Relaxed structures from a DFT study of Mg in place of Al paired with O in place of N at the 180° domain wall on (11-20) in wurtzite AlN

They can include metastable forms and reference structures, such as a clean host or a free molecule. Learned potentials proposed many of the starting structures, and made any amorphous part.

The defect with the wall at one place (Al119MgN119O), relaxed in r2SCAN+rVV10:
240
Lattice="9.9454 0 0 0 10.7515 0 -0.0003 2.6871 23.3518" pbc="T T T"
N 2.795 2.968 0.814
Al 4.71 2.98 0.82
N 7.767 2.968 0.815
Al 9.682 2.981 0.82
N 0.309 4.743 0.815
Al 2.224 4.731 0.82
N 5.281 4.743 0.815
Al 7.196 4.732 0.82
N 2.796 8.344 0.815
N 7.767 8.344 0.816
Al 4.711 8.356 0.821
Al 9.682 8.356 0.822
N 0.308 10.119 0.814
Al 2.224 10.107 0.82
N 5.281 10.119 0.815
Al 7.196 10.107 0.822
N 2.807 0.276 2.344
Al 4.697 0.274 2.341
N 7.778 0.276 2.348
Al 9.669 0.275 2.338
N 0.32 2.06 2.344
Al 2.21 2.061 2.339
N 5.293 2.06 2.345
Al 7.183 2.062 2.341
N 2.807 5.652 2.345
Al 4.697 5.65 2.341
N 7.779 5.652 2.346
Al 9.669 5.651 2.341
N 0.32 7.436 2.346
Al 2.21 7.437 2.341
N 5.293 7.436 2.347
Al 7.183 7.438 2.343
N 2.803 2.96 3.892
Al 4.7 2.961 3.895
N 7.775 2.96 3.895
Al 9.673 2.962 3.894
N 0.316 4.753 3.893
Al 2.213 4.751 3.895
N 5.289 4.752 3.894
Al 7.186 4.752 3.898
N 2.803 8.335 3.893
Al 4.701 8.336 3.897
N 7.776 8.336 3.898
Al 9.673 8.337 3.896
N 0.316 10.128 3.888
Al 2.214 10.127 3.894
N 5.29 10.127 3.895
Al 7.187 10.127 3.901
N 0.317 2.064 5.441
Al 2.215 2.063 5.442
N 5.29 2.063 5.445
Al 7.187 2.066 5.446
N 2.804 5.649 5.444
Al 4.701 5.648 5.445
N 7.776 5.649 5.448
Al 9.674 5.647 5.444
N 0.318 7.438 5.444
Al 2.215 7.44 5.444
N 5.291 7.44 5.447
N 2.807 11.024 5.441
Al 4.704 11.023 5.446
Al 9.673 11.025 5.438
Al 7.19 7.442 5.451
N 7.774 11.025 5.454
N 2.802 2.959 6.992
Al 4.698 2.962 6.991
N 7.775 2.959 6.999
Al 9.674 2.956 6.993
N 0.315 4.748 6.993
Al 2.212 4.75 6.992
N 5.29 4.752 6.997
Al 7.187 4.753 6.998
N 2.804 8.336 6.996
Al 4.702 8.336 6.995
N 7.781 8.336 7.004
Al 9.679 8.338 6.995
N 0.314 10.132 6.977
Al 2.211 10.129 6.988
N 5.299 10.125 7
Al 7.196 10.127 7.01
N 0.318 2.059 8.544
Al 2.208 2.058 8.543
N 5.292 2.062 8.542
Al 7.182 2.061 8.55
Al 9.667 5.649 8.543
N 2.811 5.652 8.539
Al 4.7 5.652 8.549
N 0.317 7.422 8.537
Al 2.207 7.433 8.546
N 5.304 7.437 8.545
N 2.826 11.028 8.531
Al 4.708 11.029 8.539
N 7.776 5.653 8.553
Al 7.194 7.445 8.561
N 7.772 11.024 8.584
Al 9.68 11.013 8.552
N 0.37 10.065 9.99
Al 2.224 10.08 10.035
N 2.789 2.982 10.062
Al 4.713 2.988 10.066
N 7.753 2.953 10.079
Al 9.689 2.995 10.072
Al 2.216 4.745 10.064
N 5.282 4.749 10.079
Al 7.196 4.726 10.076
N 0.306 4.761 10.07
N 2.819 8.322 10.071
Al 4.724 8.333 10.075
N 7.759 8.366 10.101
Al 9.693 8.353 10.068
N 5.289 10.129 10.11
Al 7.176 10.127 10.121
Al 4.706 10.989 11.648
Al 2.854 2.113 11.708
N 4.811 2.077 11.699
Al 7.917 2.068 11.722
N 9.793 2.172 11.718
N 2.325 5.644 11.714
N 7.299 5.646 11.716
Al 0.406 5.661 11.722
Al 5.384 5.659 11.722
Al 2.896 7.409 11.714
N 4.814 7.424 11.717
Al 7.876 7.411 11.719
N 9.784 7.426 11.714
Mg 0.398 11.031 11.728
N 2.656 10.989 11.656
O 7.532 11.015 11.702
Al 5.398 2.943 13.234
N 7.286 2.94 13.245
N 4.803 4.736 13.248
Al 7.885 4.741 13.245
Al 2.912 4.75 13.249
Al 5.398 8.327 13.244
N 7.283 8.34 13.238
Al 0.415 2.979 13.257
N 2.308 2.966 13.263
N 9.771 4.765 13.267
Al 0.41 8.313 13.266
N 2.304 8.306 13.254
Al 2.876 10.076 13.307
N 4.787 10.096 13.274
Al 7.921 10.1 13.277
N 9.765 10.057 13.365
Al 2.904 2.059 14.807
N 4.8 2.057 14.794
Al 7.882 2.06 14.806
N 9.776 2.062 14.81
Al 0.42 5.64 14.817
N 2.32 5.636 14.807
Al 5.391 5.637 14.802
N 7.286 5.638 14.797
Al 2.907 7.423 14.81
N 4.805 7.43 14.8
Al 7.879 7.43 14.802
N 9.771 7.416 14.822
Al 0.407 11.012 14.83
N 2.308 11.022 14.815
Al 5.392 11.02 14.792
N 7.285 11.022 14.784
Al 5.389 2.952 16.349
N 7.288 8.333 16.348
Al 0.419 2.953 16.361
N 2.317 2.953 16.357
N 7.287 2.954 16.352
Al 2.906 4.744 16.358
N 4.803 4.744 16.354
Al 7.878 4.747 16.353
N 9.775 4.742 16.363
Al 0.414 8.333 16.358
N 2.316 8.332 16.353
Al 5.39 8.331 16.35
Al 2.906 10.123 16.364
N 4.804 10.125 16.35
Al 7.877 10.125 16.353
N 9.771 10.124 16.387
Al 2.906 2.06 17.91
N 4.803 2.06 17.904
Al 7.877 2.061 17.907
Al 0.418 5.644 17.91
N 2.317 5.644 17.906
Al 5.391 5.643 17.904
N 7.289 5.645 17.903
Al 2.904 7.436 17.907
N 4.802 7.436 17.903
Al 7.878 7.437 17.904
N 9.775 7.434 17.911
Al 0.418 11.021 17.922
N 2.317 11.021 17.912
Al 5.39 11.02 17.904
N 7.286 11.022 17.903
N 9.775 12.812 17.913
Al 0.419 2.959 19.459
N 2.317 2.957 19.459
Al 5.392 2.958 19.454
N 7.289 2.957 19.457
Al 2.906 4.749 19.456
N 4.804 4.75 19.456
Al 7.878 4.749 19.455
N 9.776 4.75 19.461
Al 0.419 8.334 19.458
N 2.317 8.333 19.458
Al 5.392 8.333 19.453
N 7.289 8.333 19.455
Al 2.907 10.124 19.46
N 4.804 10.125 19.457
Al 7.878 10.125 19.455
N 9.775 10.125 19.469
Al 0.423 5.649 21.012
N 2.313 5.65 21.006
Al 5.396 5.648 21.01
N 7.286 5.65 21.005
Al 2.909 7.435 21.011
N 4.8 7.434 21.005
Al 7.882 7.436 21.01
N 9.772 7.433 21.008
Al 0.423 11.024 21.017
N 2.313 11.026 21.009
Al 5.396 11.024 21.011
N 7.286 11.026 21.006
Al 2.91 12.811 21.012
N 4.8 12.809 21.005
Al 7.882 12.811 21.011
N 9.772 12.81 21.009
Al 0.41 2.979 22.532
N 2.325 2.967 22.537
Al 5.382 2.978 22.532
N 7.297 2.967 22.538
Al 2.897 4.73 22.532
N 4.811 4.742 22.536
Al 7.868 4.73 22.532
N 9.783 4.742 22.538
N 2.325 8.342 22.537
N 7.297 8.343 22.536
Al 0.409 8.355 22.533
Al 5.383 8.354 22.531
Al 2.897 10.105 22.533
N 4.811 10.118 22.537
Al 7.868 10.106 22.533
N 9.783 10.117 22.541

The defect with the wall at one place (Al119MgN119O), relaxed in r2SCAN+rVV10:
240
Lattice="9.9454 0 0 0 10.7515 0 -0.0003 2.6871 23.3518" pbc="T T T"
N 2.804 2.968 0.817
Al 4.718 2.979 0.823
N 7.775 2.968 0.817
Al 9.69 2.98 0.822
N 0.317 4.743 0.817
Al 2.232 4.731 0.823
N 5.289 4.743 0.817
Al 7.204 4.731 0.822
N 2.804 8.343 0.818
N 7.775 8.344 0.819
Al 4.718 8.355 0.823
Al 9.69 8.355 0.823
N 0.317 10.118 0.815
Al 2.232 10.107 0.822
N 5.289 10.119 0.818
Al 7.204 10.107 0.823
N 2.815 0.275 2.347
Al 4.705 0.274 2.344
N 7.787 0.276 2.349
Al 9.677 0.274 2.339
N 0.328 2.059 2.346
Al 2.219 2.061 2.343
N 5.301 2.059 2.349
Al 7.191 2.061 2.343
Al 4.705 5.649 2.344
Al 9.678 5.65 2.342
N 2.815 5.651 2.348
N 7.787 5.651 2.349
N 0.328 7.435 2.347
Al 2.219 7.436 2.344
N 5.301 7.435 2.35
Al 7.191 7.437 2.345
N 2.811 2.959 3.896
Al 4.708 2.959 3.9
N 7.784 2.959 3.897
Al 9.682 2.961 3.896
N 0.325 4.751 3.894
Al 2.222 4.75 3.899
N 5.298 4.751 3.898
Al 7.195 4.751 3.9
N 2.812 8.334 3.898
Al 4.709 8.335 3.901
N 7.784 8.335 3.9
Al 9.682 8.335 3.898
N 0.325 10.126 3.887
Al 2.223 10.126 3.897
N 5.298 10.126 3.898
Al 7.195 10.126 3.901
N 0.326 2.062 5.442
Al 2.224 2.062 5.447
N 5.299 2.062 5.45
Al 7.196 2.064 5.447
N 2.812 5.647 5.449
Al 4.71 5.646 5.45
Al 9.683 5.645 5.446
N 0.326 7.436 5.444
Al 2.223 7.438 5.449
N 2.815 11.022 5.445
Al 4.712 11.021 5.45
Al 9.682 11.023 5.435
N 7.785 5.647 5.451
N 5.299 7.438 5.452
Al 7.197 7.439 5.452
N 7.783 11.024 5.453
N 2.812 2.958 6.999
Al 4.708 2.958 7
N 7.787 2.956 7.001
Al 9.687 2.953 6.997
N 0.326 4.743 6.992
Al 2.224 4.749 7
N 5.299 4.749 7.001
Al 7.196 4.749 7
N 2.812 8.335 7.002
Al 4.71 8.333 7.004
N 7.787 8.334 7.008
Al 9.688 8.334 6.997
N 0.324 10.128 6.971
Al 2.221 10.127 6.995
N 5.305 10.124 7.003
Al 7.2 10.125 7.004
N 0.326 2.061 8.549
Al 7.195 2.062 8.546
Al 9.681 5.641 8.539
N 0.323 7.416 8.535
Al 2.22 7.432 8.55
N 2.826 11.024 8.542
Al 4.714 11.024 8.548
Al 9.694 11.01 8.536
Al 2.225 2.061 8.551
N 5.302 2.062 8.552
N 2.816 5.643 8.552
Al 4.711 5.644 8.553
N 7.781 5.639 8.556
N 5.303 7.438 8.556
Al 7.198 7.433 8.554
N 7.782 11.021 8.575
N 0.355 10.049 9.981
N 7.784 2.942 10.106
N 2.826 2.965 10.1
Al 4.709 2.957 10.106
Al 9.685 2.973 10.106
Al 2.216 4.749 10.106
N 5.304 4.741 10.106
Al 7.193 4.741 10.111
N 0.325 4.763 10.088
N 2.826 8.326 10.104
Al 4.706 8.328 10.112
N 7.786 8.34 10.12
Al 9.69 8.321 10.09
Al 2.207 10.106 10.073
N 5.306 10.126 10.118
Al 7.185 10.102 10.092
N 5.306 2.034 11.633
Al 2.201 2.077 11.63
Al 7.211 2.058 11.636
N 0.318 2.184 11.643
N 2.8 5.65 11.64
N 7.776 5.643 11.639
Al 4.714 5.66 11.631
Al 9.697 5.66 11.633
N 0.312 7.427 11.639
Al 2.226 7.416 11.633
N 5.288 7.422 11.637
Al 7.201 7.404 11.638
N 2.748 11.034 11.631
Al 4.668 11.044 11.628
Mg 9.875 11.018 11.647
O 7.689 11.01 11.662
N 7.309 2.95 13.268
Al 0.423 3 13.285
N 2.349 2.969 13.286
Al 5.383 2.969 13.277
Al 2.906 4.731 13.281
N 4.824 4.737 13.267
Al 7.882 4.726 13.279
N 9.789 4.76 13.286
Al 0.408 8.334 13.294
N 2.327 8.336 13.273
N 7.288 8.344 13.264
Al 5.373 8.354 13.269
Al 2.878 10.105 13.277
N 4.798 10.121 13.259
Al 7.906 10.08 13.316
N 9.746 10.058 13.373
Al 2.913 2.058 14.806
N 4.806 2.056 14.806
Al 7.895 2.059 14.806
N 9.781 2.06 14.811
Al 0.432 5.645 14.813
N 2.324 5.649 14.809
Al 5.4 5.646 14.797
N 7.288 5.645 14.802
Al 2.913 7.435 14.802
N 4.804 7.434 14.801
Al 7.886 7.431 14.799
N 9.774 7.416 14.822
Al 0.42 11.016 14.822
N 2.314 11.024 14.809
Al 5.389 11.022 14.793
N 7.28 11.028 14.793
Al 0.428 2.956 16.363
N 2.325 2.957 16.36
Al 5.398 2.957 16.357
N 7.296 2.957 16.354
Al 2.913 4.748 16.359
N 4.811 4.749 16.353
Al 7.886 4.749 16.357
N 9.783 4.745 16.363
Al 0.42 8.335 16.361
N 2.32 8.333 16.355
Al 5.396 8.333 16.354
N 7.294 8.334 16.35
Al 2.909 10.124 16.359
N 4.808 10.125 16.351
Al 7.883 10.126 16.358
N 9.778 10.128 16.383
Al 2.912 2.062 17.91
N 4.81 2.062 17.907
Al 7.885 2.063 17.909
N 9.782 2.062 17.914
Al 0.425 5.645 17.91
N 2.324 5.646 17.908
Al 5.398 5.645 17.905
N 7.296 5.647 17.905
Al 2.91 7.438 17.907
N 4.809 7.438 17.904
Al 7.884 7.439 17.905
N 9.781 7.436 17.912
Al 0.426 11.022 17.92
N 2.325 11.022 17.911
Al 5.395 11.021 17.905
N 7.292 11.023 17.905
Al 0.427 2.96 19.46
N 2.325 2.958 19.461
Al 5.399 2.959 19.457
N 7.297 2.959 19.459
Al 2.913 4.75 19.458
N 4.811 4.751 19.458
Al 7.886 4.75 19.457
N 9.783 4.751 19.462
Al 0.426 8.335 19.459
N 2.324 8.334 19.459
Al 5.399 8.334 19.455
N 7.296 8.334 19.457
Al 2.913 10.125 19.459
N 4.811 10.126 19.458
Al 7.885 10.126 19.457
N 9.782 10.126 19.468
Al 0.43 5.649 21.014
Al 5.403 5.649 21.012
N 2.321 5.651 21.008
N 7.293 5.651 21.007
Al 2.917 7.436 21.013
N 4.807 7.434 21.007
Al 7.889 7.436 21.012
N 9.78 7.434 21.01
Al 0.43 11.025 21.017
N 2.321 11.026 21.01
Al 5.403 11.024 21.012
N 7.293 11.027 21.008
Al 2.917 12.812 21.014
N 4.807 12.81 21.008
Al 7.889 12.812 21.013
N 9.78 12.81 21.01
Al 0.418 2.979 22.534
N 2.333 2.967 22.539
Al 5.39 2.979 22.534
N 7.305 2.967 22.539
Al 2.904 4.731 22.534
N 4.819 4.742 22.539
Al 7.876 4.731 22.533
N 9.791 4.742 22.539
N 2.333 8.343 22.539
N 7.305 8.343 22.538
Al 0.417 8.355 22.534
Al 5.39 8.354 22.533
Al 2.904 10.106 22.535
N 4.819 10.118 22.539
Al 7.876 10.106 22.534
N 9.791 10.117 22.541

The defect with the wall at one place (Al119MgN119O), relaxed in r2SCAN+rVV10:
240
Lattice="9.9454 0 0 0 10.7515 0 -0.0003 2.6871 23.3518" pbc="T T T"
N 2.804 2.968 0.817
Al 4.719 2.98 0.823
N 7.776 2.968 0.817
Al 9.691 2.98 0.822
N 0.317 4.743 0.817
Al 2.232 4.731 0.823
N 5.29 4.744 0.818
Al 7.205 4.731 0.822
N 2.804 8.343 0.818
N 7.775 8.344 0.818
Al 4.719 8.355 0.824
Al 9.691 8.356 0.823
N 0.317 10.119 0.815
Al 2.232 10.107 0.822
N 5.29 10.119 0.818
Al 7.204 10.107 0.823
N 2.815 0.275 2.348
Al 4.705 0.274 2.344
N 7.786 0.276 2.349
Al 9.677 0.274 2.339
N 0.328 2.06 2.346
Al 2.218 2.061 2.343
N 5.3 2.059 2.349
Al 7.191 2.061 2.343
Al 4.705 5.649 2.344
Al 9.677 5.65 2.342
N 2.814 5.651 2.349
N 7.787 5.651 2.349
N 0.328 7.435 2.348
Al 2.218 7.436 2.344
Al 7.191 7.437 2.345
N 5.301 7.435 2.35
N 2.81 2.958 3.897
Al 4.707 2.959 3.9
N 7.782 2.959 3.897
Al 9.68 2.96 3.897
Al 2.221 4.75 3.899
N 0.323 4.751 3.895
N 5.296 4.751 3.898
Al 7.194 4.751 3.899
N 2.81 8.334 3.898
Al 4.707 8.335 3.901
N 7.782 8.334 3.9
Al 9.681 8.335 3.898
N 0.323 10.126 3.888
Al 2.221 10.126 3.898
N 5.296 10.126 3.898
Al 7.193 10.126 3.899
N 0.323 2.062 5.444
Al 2.221 2.061 5.448
N 5.296 2.062 5.45
Al 7.193 2.063 5.447
N 2.81 5.646 5.45
Al 4.707 5.646 5.45
Al 9.681 5.645 5.447
N 0.323 7.436 5.445
Al 2.221 7.438 5.449
N 2.812 11.022 5.447
Al 4.708 11.021 5.45
Al 9.68 11.023 5.436
N 7.783 5.646 5.451
N 5.297 7.438 5.452
Al 7.195 7.439 5.451
N 7.781 11.023 5.451
N 2.809 2.956 7
Al 4.705 2.957 7
N 7.783 2.956 7.002
Al 9.683 2.953 6.998
N 0.323 4.743 6.993
Al 2.221 4.748 7.001
N 5.296 4.748 7.002
Al 7.193 4.748 6.999
N 2.809 8.333 7.002
Al 4.706 8.332 7.003
N 7.783 8.334 7.006
Al 9.684 8.334 6.997
N 0.321 10.127 6.973
Al 2.217 10.126 6.998
N 5.299 10.124 7.004
Al 7.196 10.124 6.999
N 0.32 2.06 8.549
Al 7.192 2.062 8.548
Al 9.68 5.64 8.542
N 0.32 7.418 8.536
N 2.816 11.022 8.548
Al 9.692 11.009 8.539
Al 2.219 2.06 8.554
N 5.298 2.06 8.552
N 2.813 5.643 8.552
Al 4.708 5.642 8.554
N 7.779 5.639 8.555
Al 2.217 7.433 8.552
N 5.3 7.436 8.555
Al 7.196 7.432 8.554
Al 4.702 11.023 8.55
N 7.779 11.022 8.568
N 0.34 10.061 10
N 7.779 2.936 10.112
N 2.815 2.957 10.102
Al 4.701 2.956 10.099
Al 9.691 2.969 10.107
Al 2.217 4.748 10.102
N 5.298 4.745 10.108
Al 7.194 4.743 10.104
N 0.32 4.766 10.093
N 2.815 8.322 10.105
Al 4.701 8.324 10.106
N 7.779 8.336 10.118
Al 9.691 8.323 10.089
Al 2.2 10.112 10.088
N 5.292 10.127 10.115
Al 7.167 10.097 10.067
N 5.295 2.045 11.657
Al 2.198 2.077 11.665
Al 7.165 2.093 11.662
N 0.345 2.178 11.657
N 2.81 5.644 11.658
Al 4.7 5.642 11.662
N 7.788 5.636 11.657
Al 9.683 5.644 11.662
N 0.324 7.43 11.657
Al 2.215 7.433 11.662
N 5.301 7.427 11.656
Al 7.189 7.418 11.662
N 2.776 11.02 11.661
Al 4.663 11.018 11.665
O 7.661 11.017 11.658
Mg 9.74 11.022 11.661
N 7.771 2.942 13.189
N 2.81 2.972 13.196
Al 4.713 2.979 13.188
Al 9.702 2.99 13.189
Al 2.223 4.731 13.189
N 5.295 4.738 13.187
Al 7.208 4.722 13.188
N 0.306 4.76 13.209
N 2.81 8.336 13.188
Al 4.714 8.347 13.182
N 7.772 8.337 13.181
Al 9.7 8.337 13.202
Al 2.196 10.093 13.204
N 5.296 10.117 13.182
Al 7.188 10.075 13.22
N 0.315 10.056 13.303
Al 2.907 2.047 14.831
Al 7.887 2.039 14.836
N 4.826 2.058 14.823
N 9.794 2.056 14.83
N 7.305 5.645 14.822
Al 0.419 5.665 14.842
N 2.336 5.655 14.827
Al 5.39 5.662 14.826
Al 2.906 7.418 14.828
N 4.825 7.429 14.821
Al 7.875 7.409 14.832
N 9.777 7.414 14.84
N 2.35 11.038 14.834
Al 5.379 11.045 14.828
N 7.306 11.027 14.813
Al 0.426 11.035 14.855
Al 0.435 2.96 16.357
N 2.325 2.965 16.36
Al 5.406 2.961 16.352
N 7.297 2.959 16.357
Al 2.92 4.749 16.353
N 4.811 4.746 16.355
Al 7.893 4.746 16.354
N 9.782 4.743 16.365
Al 0.429 8.339 16.351
N 2.322 8.339 16.354
Al 5.404 8.335 16.351
N 7.294 8.338 16.353
Al 2.92 10.126 16.355
N 4.813 10.122 16.356
Al 7.895 10.122 16.355
N 9.78 10.125 16.383
Al 2.916 2.063 17.91
N 4.814 2.063 17.905
Al 7.891 2.062 17.911
N 9.788 2.063 17.912
Al 0.43 5.648 17.912
N 2.328 5.647 17.907
Al 5.402 5.647 17.907
N 7.3 5.646 17.905
Al 2.914 7.44 17.907
N 4.813 7.439 17.904
Al 7.89 7.438 17.907
N 9.787 7.439 17.908
Al 0.431 11.023 17.922
N 2.33 11.023 17.911
Al 5.402 11.023 17.909
N 7.298 11.023 17.904
Al 0.43 2.961 19.459
N 2.328 2.959 19.46
Al 5.402 2.959 19.456
N 7.3 2.959 19.459
Al 2.916 4.751 19.457
N 4.814 4.751 19.458
Al 7.889 4.751 19.456
N 9.786 4.752 19.461
Al 0.429 8.335 19.457
N 2.327 8.335 19.459
Al 5.402 8.335 19.455
N 7.3 8.334 19.457
Al 2.917 10.126 19.459
N 4.814 10.127 19.459
Al 7.889 10.126 19.457
N 9.786 10.127 19.468
Al 5.405 5.649 21.012
Al 0.433 5.65 21.014
N 2.323 5.651 21.008
N 7.296 5.651 21.007
Al 2.919 7.436 21.012
N 4.809 7.435 21.007
Al 7.892 7.437 21.012
N 9.782 7.435 21.009
Al 0.433 11.026 21.017
N 2.324 11.027 21.01
Al 5.405 11.025 21.013
N 7.295 11.027 21.008
Al 2.919 12.812 21.013
N 4.81 12.811 21.008
Al 7.892 12.812 21.013
N 9.782 12.811 21.009
Al 0.419 2.98 22.534
N 2.334 2.967 22.539
Al 5.391 2.979 22.534
N 7.306 2.967 22.539
Al 2.906 4.731 22.534
N 4.821 4.743 22.539
Al 7.878 4.731 22.533
N 9.793 4.743 22.539
N 2.334 8.343 22.539
N 7.306 8.343 22.539
Al 0.419 8.355 22.534
Al 5.391 8.355 22.534
Al 2.906 10.106 22.535
N 4.821 10.119 22.54
Al 7.878 10.106 22.534
N 9.792 10.118 22.541

The defect with the wall at one place (Al119MgN119O), relaxed in r2SCAN+rVV10:
240
Lattice="9.9454 0 0 0 10.7515 0 -0.0003 2.6871 23.3518" pbc="T T T"
N 2.803 2.968 0.817
Al 4.718 2.98 0.823
N 7.775 2.968 0.817
Al 9.69 2.98 0.822
N 0.317 4.744 0.817
Al 2.232 4.731 0.822
N 5.289 4.744 0.817
Al 7.204 4.732 0.822
N 2.803 8.343 0.818
N 7.775 8.344 0.818
Al 4.718 8.355 0.823
Al 9.69 8.356 0.823
N 0.316 10.119 0.815
Al 2.232 10.107 0.822
N 5.289 10.119 0.818
Al 7.204 10.107 0.823
N 2.814 0.275 2.348
Al 4.704 0.274 2.344
N 7.786 0.276 2.349
Al 9.677 0.275 2.339
N 0.327 2.06 2.346
Al 2.218 2.061 2.343
N 5.3 2.059 2.349
Al 7.19 2.061 2.343
Al 4.704 5.65 2.344
N 2.814 5.651 2.349
N 7.786 5.652 2.349
Al 9.677 5.65 2.342
N 0.328 7.435 2.347
Al 2.218 7.436 2.344
N 5.3 7.435 2.35
Al 7.191 7.437 2.345
N 2.81 2.959 3.897
Al 4.707 2.959 3.9
N 7.782 2.959 3.898
Al 9.681 2.961 3.897
N 0.324 4.752 3.895
Al 2.221 4.75 3.899
N 5.296 4.752 3.898
Al 7.194 4.751 3.9
N 2.81 8.334 3.898
Al 4.707 8.335 3.901
N 7.782 8.335 3.9
Al 9.681 8.335 3.898
N 0.324 10.127 3.888
Al 2.221 10.126 3.898
N 5.296 10.127 3.898
Al 7.193 10.126 3.9
N 0.324 2.062 5.444
Al 2.222 2.062 5.448
Al 7.194 2.064 5.448
N 2.81 5.646 5.45
Al 9.682 5.645 5.447
N 0.324 7.436 5.445
Al 2.221 7.438 5.45
N 2.812 11.022 5.447
Al 9.681 11.023 5.436
N 5.297 2.062 5.45
Al 4.708 5.646 5.45
N 7.783 5.647 5.451
N 5.297 7.438 5.452
Al 7.195 7.439 5.452
Al 4.709 11.021 5.45
N 7.781 11.024 5.451
N 2.81 2.957 7
Al 4.706 2.958 7.001
N 7.783 2.957 7.002
Al 9.684 2.954 6.998
N 0.324 4.744 6.994
Al 2.222 4.748 7.001
N 5.297 4.749 7.002
Al 7.194 4.749 7
N 2.81 8.334 7.003
Al 4.707 8.333 7.004
N 7.784 8.335 7.007
Al 9.685 8.335 6.998
N 0.321 10.127 6.973
Al 2.218 10.126 6.998
N 5.3 10.125 7.004
Al 7.196 10.125 7.001
N 0.321 2.061 8.55
Al 7.193 2.063 8.548
Al 9.681 5.641 8.542
N 0.321 7.418 8.537
N 2.817 11.022 8.548
Al 9.692 11.01 8.54
Al 2.22 2.06 8.554
N 5.299 2.061 8.553
N 2.814 5.643 8.552
Al 4.709 5.643 8.555
N 7.78 5.641 8.556
Al 2.218 7.433 8.553
N 5.301 7.437 8.556
Al 7.196 7.433 8.554
Al 4.703 11.023 8.55
N 7.78 11.023 8.57
N 0.342 10.061 9.999
N 7.78 2.939 10.111
N 2.817 2.959 10.101
Al 4.703 2.956 10.102
Al 9.693 2.969 10.108
Al 2.218 4.749 10.104
N 5.301 4.745 10.108
Al 7.197 4.745 10.107
N 0.321 4.765 10.092
N 2.817 8.323 10.107
Al 4.704 8.324 10.109
N 7.78 8.339 10.118
Al 9.694 8.322 10.091
Al 2.201 10.113 10.089
N 5.294 10.127 10.115
Al 7.171 10.101 10.072
Al 2.201 2.079 11.658
N 5.294 2.051 11.66
Al 7.169 2.098 11.659
N 0.342 2.182 11.661
N 2.808 5.64 11.66
Al 4.704 5.64 11.658
N 7.786 5.635 11.661
Al 9.688 5.642 11.659
N 0.321 7.435 11.661
Al 2.219 7.435 11.659
N 5.299 7.432 11.661
Al 7.194 7.424 11.659
N 2.775 11.017 11.66
Al 4.667 11.018 11.658
O 7.655 11.015 11.662
Mg 9.751 11.015 11.662
N 7.785 2.942 13.206
N 2.82 2.963 13.217
Al 4.7 2.959 13.222
Al 9.69 2.971 13.214
Al 2.215 4.747 13.219
N 5.304 4.741 13.209
Al 7.193 4.742 13.216
N 0.325 4.761 13.226
N 2.82 8.327 13.213
Al 4.7 8.326 13.214
N 7.785 8.341 13.201
Al 9.69 8.325 13.234
Al 2.201 10.111 13.236
N 5.297 10.122 13.204
N 0.35 10.056 13.325
Al 7.166 10.096 13.256
Al 2.228 2.042 14.738
Al 7.207 2.042 14.745
N 5.296 2.053 14.743
N 7.772 5.646 14.744
N 2.808 5.653 14.745
Al 4.72 5.663 14.738
Al 2.225 7.414 14.741
N 5.295 7.428 14.741
Al 7.207 7.411 14.739
N 2.814 11.036 14.748
Al 4.715 11.045 14.742
N 7.776 11.028 14.73
N 0.311 2.054 14.75
Al 9.689 5.658 14.751
N 0.31 7.41 14.763
Al 9.705 11.03 14.757
Al 0.418 2.976 16.385
N 2.333 2.966 16.377
Al 5.39 2.977 16.381
N 7.307 2.963 16.378
Al 2.906 4.729 16.38
N 4.822 4.741 16.375
Al 7.875 4.727 16.386
N 9.787 4.736 16.385
N 2.332 8.346 16.374
N 7.307 8.34 16.372
Al 0.415 8.358 16.382
Al 5.391 8.351 16.379
Al 2.906 10.108 16.381
N 4.825 10.116 16.374
Al 7.875 10.105 16.385
N 9.779 10.12 16.401
Al 2.917 2.061 17.903
Al 7.891 2.06 17.907
Al 0.431 5.649 17.904
Al 5.403 5.648 17.903
N 2.322 5.651 17.906
N 7.293 5.651 17.909
Al 2.916 7.438 17.901
N 4.808 7.434 17.905
Al 7.892 7.436 17.903
N 9.781 7.434 17.911
Al 0.431 11.025 17.914
N 2.323 11.026 17.909
Al 5.402 11.024 17.904
N 7.291 11.027 17.908
N 4.808 12.81 17.907
N 9.781 12.81 17.913
Al 0.429 2.961 19.46
N 2.327 2.958 19.458
Al 5.401 2.96 19.458
N 7.298 2.958 19.458
Al 2.915 4.75 19.457
N 4.812 4.752 19.457
Al 7.888 4.75 19.459
N 9.786 4.752 19.46
Al 0.428 8.335 19.459
N 2.326 8.333 19.457
Al 5.401 8.335 19.456
N 7.298 8.334 19.456
Al 2.915 10.125 19.459
N 4.812 10.127 19.458
Al 7.888 10.125 19.459
N 9.785 10.127 19.466
Al 0.431 5.65 21.012
Al 5.404 5.649 21.011
N 2.322 5.651 21.007
N 7.294 5.651 21.007
Al 2.918 7.436 21.011
N 4.808 7.435 21.006
Al 7.89 7.437 21.011
N 9.781 7.435 21.009
Al 0.431 11.025 21.016
N 2.322 11.027 21.008
Al 5.404 11.024 21.012
N 7.294 11.027 21.008
Al 2.918 12.812 21.012
N 4.808 12.81 21.007
Al 7.89 12.812 21.013
N 9.781 12.811 21.009
Al 0.418 2.98 22.533
N 2.333 2.967 22.538
Al 5.39 2.979 22.534
N 7.305 2.967 22.539
Al 2.905 4.731 22.533
N 4.82 4.743 22.538
Al 7.877 4.731 22.534
N 9.792 4.743 22.539
N 2.333 8.343 22.538
N 7.305 8.343 22.538
Al 0.418 8.355 22.534
Al 5.39 8.355 22.533
Al 2.905 10.106 22.534
N 4.82 10.118 22.539
Al 7.877 10.106 22.534
N 9.791 10.118 22.541
